Relaxed structures from a DFT study of the Al vacancy at the threading mixed (a+c) dislocation in AlN (P63mc)

They can include metastable forms and reference structures, such as a clean host or a free molecule. Learned potentials proposed many of the starting structures, and made any amorphous part.

The defect in the dipole's cell (Al335N336, net moment 1 μB), relaxed in r2SCAN:
671
Lattice="18.421 -18.8895 1.8583 18.7425 18.8895 -2.6399 0 0 9.9566" pbc="T T T"
N 21.321 8.983 -1.504
N 16.707 11.741 -1.469
N 22.893 11.66 -1.535
N 19.83 11.699 -1.421
N 15.292 14.502 -1.373
Al 27.482 7.29 -1.322
N 18.456 14.421 -1.256
N 21.547 14.379 -1.284
Al 25.937 9.873 -1.242
Al 13.501 9.943 -1.139
Al 15.119 7.204 -0.986
Al 24.444 7.216 -1.027
Al 22.878 9.878 -0.977
Al 24.457 12.53 -1.011
N 20.372 17.1 -0.993
N 17.286 17.155 -0.992
Al 26.082 4.589 -0.91
Al 18.271 7.215 -0.865
Al 21.38 7.204 -0.878
Al 16.659 9.921 -0.932
Al 19.791 9.897 -0.878
Al 15.139 12.656 -0.934
Al 16.849 4.516 -0.779
Al 23.053 4.525 -0.781
Al 18.297 12.603 -0.795
Al 21.402 12.574 -0.818
Al 34.488 0.977 -0.688
Al 31.456 1.198 -0.693
Al 27.917 2.086 -0.666
Al 19.976 4.519 -0.737
Al 18.697 1.821 -0.555
Al 21.79 1.821 -0.562
Al 24.872 1.855 -0.605
N 31.714 4.589 -0.617
Al 16.941 15.337 -0.616
Al 20.055 15.288 -0.587
Al 29.574 -0.451 -0.467
Al 23.601 -0.876 -0.341
Al 26.671 -0.795 -0.334
Al 33.332 3.706 -0.298
Al 18.884 18.014 -0.301
Al 25.465 -3.56 -0.076
Al 9.436 0.457 -0.074
N 30.389 -4.286 0.001
Al 6.54 0.782 0.044
Al 3.479 0.871 0.041
N 7.082 4.417 -0.024
Al 28.661 -3.451 0.147
Al 27.195 -6.24 0.207
Al 13.181 -3.674 0.232
N 28.988 4.688 0.342
N 8.832 7.102 0.307
Al 5.411 3.541 0.371
N 10.37 4.273 0.484
N 10.409 9.92 0.472
Al 30.36 -6.128 0.565
N 8.713 -4.655 0.634
Al 8.608 3.436 0.595
Al 30.515 3.789 0.573
N 27.475 7.259 0.555
N 25.911 9.883 0.644
Al 11.768 -6.358 0.704
Al 7.186 6.21 0.695
N 11.969 7.116 0.665
N 7.169 -7.266 0.803
N 13.525 9.944 0.779
N 32.624 -1.599 0.901
N 15.136 7.191 0.927
N 24.442 7.208 0.858
N 22.862 9.887 0.915
N 24.414 12.562 0.877
Al 10.253 -8.996 0.983
Al 10.269 -3.863 0.999
N 13.689 4.412 0.977
N 26.148 4.553 0.98
Al 10.361 6.125 1.049
Al 29.06 6.403 0.958
N 18.285 7.206 1.039
N 21.388 7.198 1.019
N 16.671 9.922 0.975
N 19.789 9.903 1.022
N 15.157 12.669 0.976
Al 32.222 -3.416 1.1
N 16.873 4.495 1.13
N 23.088 4.508 1.111
Al 27.489 9.021 1.082
N 18.287 12.62 1.108
N 21.374 12.597 1.078
Al 8.741 -6.401 1.209
N 5.813 -4.57 1.168
N 34.493 1.032 1.218
N 31.471 1.322 1.18
N 27.979 2.034 1.227
N 20.002 4.504 1.164
Al 11.94 8.973 1.208
N 12.507 1.612 1.336
N 15.618 1.764 1.328
N 18.72 1.802 1.348
N 21.815 1.803 1.339
N 24.901 1.829 1.287
N 20.009 15.321 1.314
N 16.903 15.361 1.29
N 29.544 -0.489 1.391
Al 13.563 6.259 1.43
Al 26.012 6.354 1.388
Al 24.421 8.987 1.406
Al 13.521 11.784 1.372
N 7.785 -1.962 1.496
Al 15.082 9.022 1.472
N 4.712 -1.832 1.596
N 11.319 -1.328 1.633
N 14.358 -0.992 1.64
N 17.45 -0.916 1.581
N 20.538 -0.906 1.557
N 23.621 -0.894 1.558
N 26.68 -0.818 1.555
Al 34.246 -0.796 1.581
Al 12.172 3.44 1.552
Al 27.791 3.838 1.623
N 33.342 3.798 1.581
Al 16.727 6.315 1.616
Al 22.953 6.308 1.596
Al 18.23 9.013 1.598
Al 21.342 8.99 1.579
Al 16.694 11.726 1.6
Al 22.911 11.655 1.553
N 18.842 18.055 1.598
N 22.301 -14.387 1.687
N 19.173 -14.34 1.677
Al 7.374 -3.742 1.728
Al 15.336 3.584 1.733
Al 24.673 3.638 1.714
Al 19.858 6.312 1.664
Al 19.829 11.689 1.658
Al 15.26 14.455 1.689
N 16.106 -14.271 1.772
N 20.914 -11.686 1.844
N 19.251 -3.613 1.763
N 22.355 -3.615 1.754
N 25.49 -3.582 1.832
Al 31.311 -0.509 1.764
N 9.411 0.49 1.79
Al 18.473 3.615 1.801
Al 21.583 3.613 1.795
Al 18.433 14.396 1.817
Al 21.533 14.359 1.799
Al 18.823 -17.977 1.909
N 24.069 -11.734 1.922
N 17.81 -11.647 1.912
N 19.42 -8.992 1.935
N 22.544 -9.017 1.928
N 20.941 -6.315 1.877
N 24.07 -6.316 1.929
N 16.18 -3.63 1.864
N 6.549 0.822 1.935
N 3.497 0.9 1.94
Al 26.522 1.02 1.932
N 17.841 -6.308 1.951
Al 4.381 -3.64 1.977
N 28.678 -3.461 2.043
Al 14.135 0.837 2.019
Al 17.211 0.9 2.007
Al 20.303 0.909 2.003
Al 23.403 0.924 1.986
Al 29.669 1.503 1.988
Al 33.024 2.015 1.96
N 16.329 -8.984 2.094
N 25.693 -9.023 2.063
N 27.223 -6.253 2.117
N 13.155 -3.753 2.099
Al 17.268 17.128 2.084
Al 20.347 17.077 2.083
Al 17.616 -15.255 2.224
Al 20.701 -15.293 2.178
N 14.734 -11.626 2.152
N 14.779 -6.335 2.171
Al 19.029 -1.801 2.223
Al 22.117 -1.797 2.211
Al 25.213 -1.751 2.236
Al 28.305 -1.61 2.231
Al 11.172 0.527 2.179
Al 15.955 -1.821 2.288
Al 9.48 -1.477 2.332
Al 6.33 -1.013 2.272
Al 3.225 -0.921 2.319
N 5.432 3.577 2.279
N 30.443 3.556 2.343
Al 19.349 -12.582 2.404
Al 22.457 -12.616 2.403
N 13.264 -8.964 2.419
Al 20.823 -4.506 2.386
Al 23.947 -4.492 2.421
Al 12.901 -1.963 2.396
Al 20.974 -9.903 2.492
Al 19.404 -7.2 2.513
Al 22.508 -7.209 2.496
N 30.409 -6.132 2.488
Al 17.745 -4.506 2.452
N 8.618 3.438 2.483
Al 16.29 -12.546 2.554
N 11.715 -11.58 2.634
Al 17.888 -9.884 2.578
Al 24.1 -9.928 2.552
Al 25.652 -7.191 2.613
N 11.718 -6.335 2.582
Al 14.722 -4.547 2.648
Al 27.128 -4.403 2.577
Al 8.182 1.596 2.644
Al 5.096 1.747 2.64
Al 2.01 1.805 2.628
Al 31.953 4.603 2.61
N 7.215 6.229 2.605
Al 16.341 -7.207 2.672
Al 14.825 -9.871 2.827
Al 27.245 -9.945 2.758
N 10.145 -3.656 2.771
Al 13.257 -12.535 2.882
N 10.21 -8.986 2.863
Al 28.802 -7.117 2.88
N 29.039 6.237 2.854
Al 13.299 -7.204 2.995
N 32.166 -3.436 2.979
Al 7.084 4.378 3.038
N 10.418 6.128 2.972
N 27.452 8.952 2.962
N 8.69 -6.357 3.087
Al 11.705 -4.548 3.1
Al 30.43 -4.294 3.088
N 11.975 8.961 3.126
Al 11.797 -9.85 3.25
N 13.591 6.244 3.342
N 25.97 6.312 3.265
N 24.387 8.962 3.293
N 13.546 11.789 3.289
N 12.15 3.453 3.444
Al 8.803 7.089 3.367
N 15.1 9.019 3.383
N 22.896 11.655 3.443
Al 10.267 -7.24 3.451
N 34.214 -0.752 3.474
N 16.725 6.301 3.521
N 22.923 6.282 3.49
N 18.23 9.01 3.502
N 21.326 8.981 3.474
Al 10.381 9.913 3.533
N 16.709 11.739 3.509
N 7.278 -3.66 3.595
N 31.306 -0.507 3.639
N 15.316 3.565 3.64
N 24.641 3.603 3.604
N 27.777 3.774 3.553
Al 10.426 4.303 3.574
N 19.838 6.294 3.564
Al 27.562 7.187 3.603
N 19.832 11.697 3.558
N 15.295 14.497 3.604
Al 8.832 -4.619 3.749
N 18.444 3.591 3.705
N 21.548 3.585 3.695
Al 11.952 7.127 3.725
Al 25.958 9.843 3.73
N 18.458 14.418 3.722
N 21.549 14.377 3.694
N 18.84 -17.946 3.81
N 26.465 0.975 3.836
Al 29.581 4.48 3.769
Al 13.502 9.942 3.84
Al 7.223 -7.253 3.902
N 4.318 -3.598 3.869
N 14.11 0.804 3.914
N 17.178 0.869 3.907
N 20.263 0.879 3.905
N 23.359 0.892 3.89
N 29.556 1.328 3.868
N 32.99 2.081 3.852
Al 32.63 -1.646 3.97
Al 13.666 4.455 4.037
Al 26.166 4.592 4.026
Al 15.121 7.204 3.992
Al 24.471 7.207 3.95
Al 16.661 9.919 4.046
Al 22.887 9.872 3.999
Al 24.465 12.519 3.965
Al 15.14 12.653 4.044
N 20.374 17.099 3.985
N 17.29 17.151 3.988
N 20.719 -15.265 4.082
N 17.629 -15.221 4.122
N 18.991 -1.831 4.123
N 22.083 -1.827 4.113
N 25.183 -1.789 4.139
N 28.264 -1.685 4.127
N 11.155 0.558 4.054
Al 18.275 7.213 4.113
Al 21.39 7.201 4.099
Al 19.795 9.895 4.1
N 15.915 -1.858 4.185
N 9.425 -1.376 4.234
N 6.275 -0.961 4.175
N 3.174 -0.877 4.22
Al 16.853 4.516 4.199
Al 19.989 4.519 4.239
Al 23.091 4.519 4.185
Al 18.299 12.601 4.183
Al 21.406 12.571 4.159
N 19.353 -12.558 4.302
N 22.471 -12.591 4.307
Al 5.828 -4.593 4.264
N 17.705 -4.53 4.346
N 20.796 -4.525 4.287
N 23.932 -4.513 4.329
N 12.883 -2.017 4.276
Al 34.461 1.012 4.285
Al 27.934 2.03 4.301
N 16.283 -12.51 4.441
N 20.971 -9.892 4.392
N 19.382 -7.205 4.409
N 22.502 -7.215 4.401
Al 31.39 1.295 4.369
Al 12.507 1.678 4.406
Al 15.601 1.795 4.402
Al 18.698 1.821 4.423
Al 21.793 1.822 4.417
Al 24.882 1.858 4.37
N 31.694 4.773 4.419
Al 16.942 15.333 4.361
Al 20.057 15.286 4.391
Al 17.352 -17.035 4.52
N 17.871 -9.869 4.471
N 24.112 -9.921 4.46
N 25.662 -7.204 4.527
N 14.661 -4.581 4.532
N 27.126 -4.441 4.494
Al 29.598 -0.497 4.465
N 8.133 1.658 4.535
N 1.966 1.847 4.527
N 5.056 1.792 4.54
N 16.301 -7.212 4.561
Al 7.734 -2.036 4.594
Al 20.519 -0.887 4.633
Al 23.605 -0.873 4.635
Al 26.681 -0.792 4.638
N 13.237 -12.507 4.745
N 27.273 -9.954 4.675
N 14.793 -9.86 4.71
Al 4.682 -1.864 4.673
Al 11.289 -1.207 4.729
Al 14.345 -0.95 4.716
Al 17.434 -0.892 4.658
Al 18.886 18.012 4.676
Al 19.207 -14.371 4.762
Al 22.319 -14.414 4.761
N 28.834 -7.136 4.798
Al 19.239 -3.595 4.841
Al 22.336 -3.597 4.827
Al 33.206 3.773 4.754
Al 16.158 -14.31 4.878
Al 20.927 -11.699 4.922
N 13.239 -7.232 4.878
Al 16.179 -3.605 4.949
Al 25.467 -3.559 4.899
Al 9.436 0.458 4.906
Al 17.846 -11.661 5.002
Al 24.063 -11.747 4.99
Al 19.432 -8.99 5.016
Al 22.538 -9.016 5.002
Al 17.848 -6.295 5.033
Al 20.934 -6.303 4.954
Al 24.052 -6.303 5
N 11.621 -4.63 4.968
N 30.391 -4.284 4.983
Al 6.539 0.782 5.023
Al 3.476 0.873 5.019
N 7.079 4.417 4.954
N 11.745 -9.889 5.13
Al 25.673 -9.025 5.13
Al 28.655 -3.454 5.125
Al 14.793 -11.64 5.237
Al 16.36 -8.98 5.18
Al 27.194 -6.243 5.184
Al 13.18 -3.678 5.21
N 10.208 -7.283 5.332
Al 14.801 -6.317 5.265
Al 5.407 3.542 5.349
N 8.831 7.101 5.285
Al 13.312 -8.984 5.513
Al 30.36 -6.13 5.543
N 10.37 4.272 5.462
N 27.461 7.222 5.486
N 10.408 9.918 5.45
N 8.715 -4.669 5.61
Al 8.607 3.436 5.573
N 11.968 7.115 5.643
N 25.908 9.876 5.614
Al 11.814 -11.642 5.737
Al 11.769 -6.37 5.682
Al 7.185 6.209 5.673
N 7.179 -7.287 5.782
N 29.216 4.514 5.828
N 24.442 7.208 5.841
N 13.525 9.943 5.757
N 32.631 -1.607 5.875
N 26.078 4.567 5.901
Al 29.043 6.449 5.941
N 15.136 7.191 5.905
N 22.862 9.887 5.892
N 24.414 12.56 5.853
Al 10.27 -9.024 5.965
Al 10.269 -3.877 5.973
N 13.688 4.412 5.955
Al 10.36 6.125 6.027
N 18.284 7.206 6.017
N 21.385 7.199 5.996
Al 27.48 9.003 6.037
N 16.671 9.921 5.953
N 19.788 9.903 6
N 15.157 12.666 5.954
N 5.816 -4.578 6.145
Al 32.22 -3.425 6.066
N 16.872 4.495 6.107
N 19.998 4.505 6.14
N 23.076 4.506 6.081
N 18.287 12.618 6.086
N 21.374 12.596 6.056
Al 8.747 -6.416 6.186
N 34.492 1.028 6.186
N 27.937 1.924 6.176
Al 11.94 8.972 6.187
N 29.553 -0.568 6.348
N 31.428 1.319 6.27
N 12.506 1.613 6.314
N 15.618 1.764 6.306
N 18.719 1.802 6.326
N 21.812 1.804 6.318
N 24.897 1.831 6.277
N 20.009 15.319 6.292
N 16.903 15.354 6.266
N 17.305 -16.989 6.416
Al 13.562 6.259 6.409
Al 26.005 6.348 6.37
Al 24.419 8.988 6.384
Al 13.52 11.781 6.351
N 7.787 -1.967 6.473
N 20.538 -0.906 6.535
N 23.621 -0.897 6.535
N 26.677 -0.841 6.537
Al 12.171 3.44 6.53
Al 27.577 3.683 6.486
Al 15.082 9.022 6.45
Al 22.911 11.655 6.531
N 4.714 -1.836 6.574
N 11.321 -1.325 6.612
N 14.36 -0.991 6.618
N 17.45 -0.915 6.559
Al 34.249 -0.802 6.552
N 33.287 3.796 6.62
Al 16.726 6.315 6.593
Al 19.855 6.312 6.641
Al 22.948 6.307 6.568
Al 18.229 9.012 6.576
Al 21.341 8.991 6.556
Al 16.694 11.724 6.578
Al 19.829 11.688 6.636
N 18.839 18.05 6.575
N 22.294 -14.387 6.667
N 19.156 -14.34 6.66
Al 7.377 -3.748 6.704
N 19.252 -3.612 6.741
N 22.354 -3.616 6.733
Al 31.322 -0.545 6.746
Al 15.335 3.584 6.711
Al 24.637 3.641 6.702
Al 15.258 14.452 6.666
N 16.056 -14.273 6.773
N 20.909 -11.687 6.823
N 16.18 -3.629 6.842
N 25.488 -3.593 6.809
N 9.41 0.487 6.769
Al 18.47 3.615 6.778
Al 21.573 3.613 6.772
Al 18.434 14.393 6.795
Al 21.534 14.358 6.776
Al 18.814 -17.97 6.886
N 24.066 -11.735 6.9
N 17.802 -11.645 6.894
N 19.419 -8.991 6.914
N 22.542 -9.019 6.907
N 17.842 -6.305 6.929
N 20.94 -6.316 6.855
N 24.068 -6.32 6.907
N 6.548 0.819 6.913
N 3.497 0.898 6.918
Al 26.487 0.979 6.938
Al 29.573 1.301 6.856
Al 33.036 1.99 6.924
N 30.044 4.196 6.914
N 25.692 -9.026 7.042
Al 4.384 -3.645 6.954
N 28.673 -3.478 7.028
Al 14.135 0.837 6.996
Al 17.211 0.901 6.985
Al 20.3 0.908 6.982
Al 23.393 0.92 6.964
N 14.718 -11.591 7.129
N 16.329 -8.974 7.071
N 14.777 -6.332 7.148
N 27.221 -6.26 7.096
N 13.154 -3.75 7.077
Al 17.265 17.117 7.06
Al 20.346 17.074 7.06
Al 20.69 -15.292 7.156
Al 17.583 -15.248 7.205
Al 19.029 -1.801 7.201
Al 22.115 -1.799 7.189
Al 25.205 -1.767 7.215
Al 28.298 -1.641 7.222
Al 6.333 -1.016 7.25
Al 11.17 0.526 7.157
Al 15.955 -1.82 7.266
Al 9.485 -1.488 7.311
Al 3.227 -0.923 7.296
N 5.43 3.576 7.257
Al 19.34 -12.582 7.383
Al 22.453 -12.616 7.381
N 13.255 -8.954 7.397
Al 17.746 -4.504 7.43
Al 20.822 -4.506 7.364
Al 23.944 -4.498 7.4
Al 12.903 -1.961 7.373
Al 31.811 4.633 7.411
Al 16.265 -12.535 7.524
Al 20.971 -9.904 7.47
Al 24.098 -9.93 7.53
Al 19.403 -7.2 7.491
Al 22.507 -7.211 7.475
N 30.408 -6.137 7.466
N 8.616 3.437 7.461
N 11.68 -11.557 7.623
Al 17.884 -9.881 7.556
Al 16.342 -7.201 7.649
Al 25.65 -7.195 7.592
N 11.711 -6.33 7.56
Al 14.722 -4.544 7.625
Al 27.122 -4.415 7.557
Al 8.182 1.595 7.621
Al 5.096 1.745 7.618
Al 2.01 1.804 7.606
N 7.214 6.229 7.583
Al 27.244 -9.946 7.736
N 10.141 -3.651 7.743
Al 14.823 -9.852 7.806
N 10.198 -8.979 7.844
N 28.933 6.458 7.798
Al 13.237 -12.487 7.894
Al 28.802 -7.12 7.858
N 32.164 -3.443 7.949
N 10.418 6.128 7.95
N 27.417 9.003 7.925
Al 13.295 -7.194 7.972
Al 7.083 4.377 8.016
N 8.685 -6.353 8.064
Al 11.703 -4.542 8.077
Al 30.429 -4.301 8.064
N 11.974 8.961 8.104
Al 11.786 -9.826 8.232
N 27.502 3.68 8.321
N 13.59 6.245 8.32
N 25.952 6.319 8.263
Al 8.802 7.089 8.345
N 24.378 8.972 8.274
N 13.545 11.79 8.268
Al 10.26 -7.234 8.432
N 34.203 -0.772 8.447
N 12.149 3.453 8.422
N 15.099 9.019 8.362
Al 28.97 4.744 8.472
N 16.722 6.301 8.499
N 19.831 6.295 8.542
N 22.906 6.283 8.464
N 18.227 9.011 8.48
Al 10.381 9.913 8.512
N 7.277 -3.66 8.571
N 31.26 -0.559 8.617
N 15.314 3.565 8.618
N 24.579 3.606 8.599
Al 10.426 4.303 8.552
Al 8.832 -4.616 8.729
N 18.437 3.591 8.683
N 21.527 3.583 8.673
Al 11.951 7.127 8.703
N 18.838 -17.946 8.788
N 4.318 -3.6 8.846
N 26.475 0.968 8.842
N 29.6 1.461 8.781
N 33.035 2.028 8.798
Al 7.222 -7.257 8.877
N 14.109 0.805 8.892
N 17.177 0.869 8.885
N 20.261 0.876 8.884
N 23.355 0.885 8.865
Al 32.618 -1.669 8.954
N 11.154 0.559 9.033
Al 13.665 4.455 9.016
N 20.713 -15.265 9.059
N 17.611 -15.22 9.102
N 18.99 -1.832 9.101
N 22.081 -1.829 9.091
N 25.179 -1.794 9.117
N 28.267 -1.661 9.112
Al 5.828 -4.595 9.242
N 15.915 -1.857 9.163
N 9.426 -1.378 9.214
N 6.275 -0.962 9.153
N 3.173 -0.878 9.197
N 19.346 -12.559 9.28
N 22.469 -12.592 9.285
N 17.705 -4.529 9.325
N 20.795 -4.526 9.265
N 23.931 -4.515 9.308
N 12.884 -2.014 9.253
N 16.263 -12.504 9.413
N 17.867 -9.869 9.449
N 20.969 -9.893 9.37
N 24.112 -9.922 9.439
N 19.381 -7.205 9.388
N 22.501 -7.216 9.379
Al 12.507 1.678 9.384
Al 15.601 1.795 9.38
Al 17.352 -17.037 9.497
N 16.301 -7.209 9.539
N 25.662 -7.203 9.506
N 14.661 -4.577 9.51
N 27.126 -4.437 9.474
N 8.134 1.657 9.513
N 1.97 1.845 9.505
N 5.057 1.792 9.518
Al 7.733 -2.037 9.573
Al 17.434 -0.892 9.637
Al 20.518 -0.888 9.612
Al 19.2 -14.372 9.736
Al 22.317 -14.415 9.738
N 27.273 -9.954 9.653
N 14.789 -9.849 9.694
Al 4.682 -1.865 9.65
Al 11.29 -1.207 9.707
Al 14.345 -0.948 9.694
Al 16.14 -14.305 9.846
N 13.205 -12.452 9.781
N 28.834 -7.136 9.777
Al 19.239 -3.595 9.819
Al 22.335 -3.599 9.806
Al 20.924 -11.7 9.899
N 13.239 -7.216 9.856
Al 20.933 -6.304 9.932
N 11.617 -4.619 9.946
Al 16.18 -3.603 9.927
Al 17.838 -11.663 9.975
Al 24.062 -11.747 9.968
Al 19.431 -8.991 9.994
Al 22.537 -9.017 9.98
Al 17.849 -6.294 10.012
Al 24.052 -6.304 9.979
N 11.735 -9.838 10.109
Al 25.673 -9.025 10.108
Al 14.793 -11.627 10.226
Al 16.361 -8.977 10.16
Al 14.803 -6.311 10.243
N 10.201 -7.26 10.311
Al 13.313 -8.963 10.494
Al 11.785 -11.569 10.729
N 17.316 -16.998 11.395
